Relaxed point defects in Nb2C (Pnma)

Each is one defect in a periodic cell, named by the atoms that it adds and removes. Nearby atoms may have rearranged, and its site needn't be the most stable one. Unless it was free, the lattice is the bulk crystal's, which may come from another functional.

One interstitial Li atom (C24LiNb48), relaxed in r2SCAN with the lattice free:
73
Lattice="0.0045 0 9.9781 -0.0022 9.313 -4.9891 -10.997 0 4.9841" pbc="T T T"
C -4.114 8.537 -2.448
Nb -5.98 8.54 -1.266
Nb -0.49 5.447 -1.249
Nb -3.237 6.99 -1.178
Nb -0.478 8.545 -1.226
C -9.588 8.508 -0.084
C -1.368 3.882 0.02
C -1.344 6.994 0.035
Nb -7.707 5.432 1.183
Nb -10.475 6.968 1.218
Nb -7.704 8.528 1.185
Nb -2.209 2.326 1.337
Nb -4.973 3.874 1.272
Nb -2.228 5.443 1.312
Nb -4.969 6.978 1.269
Nb -2.215 8.531 1.322
C -4.107 2.326 2.542
C -6.841 3.879 2.451
C -4.111 5.427 2.541
C -6.832 6.978 2.451
C -4.098 8.53 2.541
Nb -8.738 0.784 3.673
Nb -5.978 2.326 3.722
Nb -8.738 3.867 3.673
Nb -5.978 5.424 3.723
Nb -8.732 6.98 3.661
Nb -5.952 8.517 3.725
Nb -0.487 8.518 3.74
Nb -3.245 0.771 3.815
Nb -0.571 2.326 3.848
Nb -3.245 3.88 3.815
Nb -0.475 5.419 3.763
Nb -3.235 6.974 3.811
C -9.586 5.457 4.905
C -9.621 2.326 4.997
C -1.342 6.97 5.024
C -9.617 8.519 4.956
C -1.354 0.756 5.068
C -1.354 3.895 5.068
Nb -10.525 0.661 6.117
Nb -7.655 2.326 6.143
Nb -10.525 3.991 6.117
Nb -7.701 5.436 6.174
Nb -10.473 6.996 6.207
Nb -7.705 8.532 6.172
Nb -4.951 0.765 6.263
Nb -2.216 2.326 6.326
Nb -4.951 3.886 6.263
Nb -2.213 5.434 6.311
Nb -4.967 6.986 6.258
Nb -2.226 8.521 6.301
C -6.81 0.766 7.437
C -6.81 3.885 7.437
C -6.83 6.986 7.44
Li -9.698 2.326 7.47
C -4.1 2.326 7.534
C -4.096 5.435 7.53
Nb -8.73 6.984 8.65
Nb -8.627 0.693 8.739
Nb -5.958 2.326 8.71
Nb -0.481 2.326 8.746
Nb -8.627 3.958 8.739
Nb -5.95 5.447 8.714
Nb -3.231 0.771 8.806
Nb -3.231 3.88 8.806
C -9.589 2.326 9.869
C -9.615 5.446 9.945
C -1.364 0.769 9.999
Nb -10.455 0.78 11.2
Nb -4.968 0.777 11.25
Nb -7.71 2.326 11.168
Nb -10.455 3.871 11.2
C -6.837 0.772 12.429
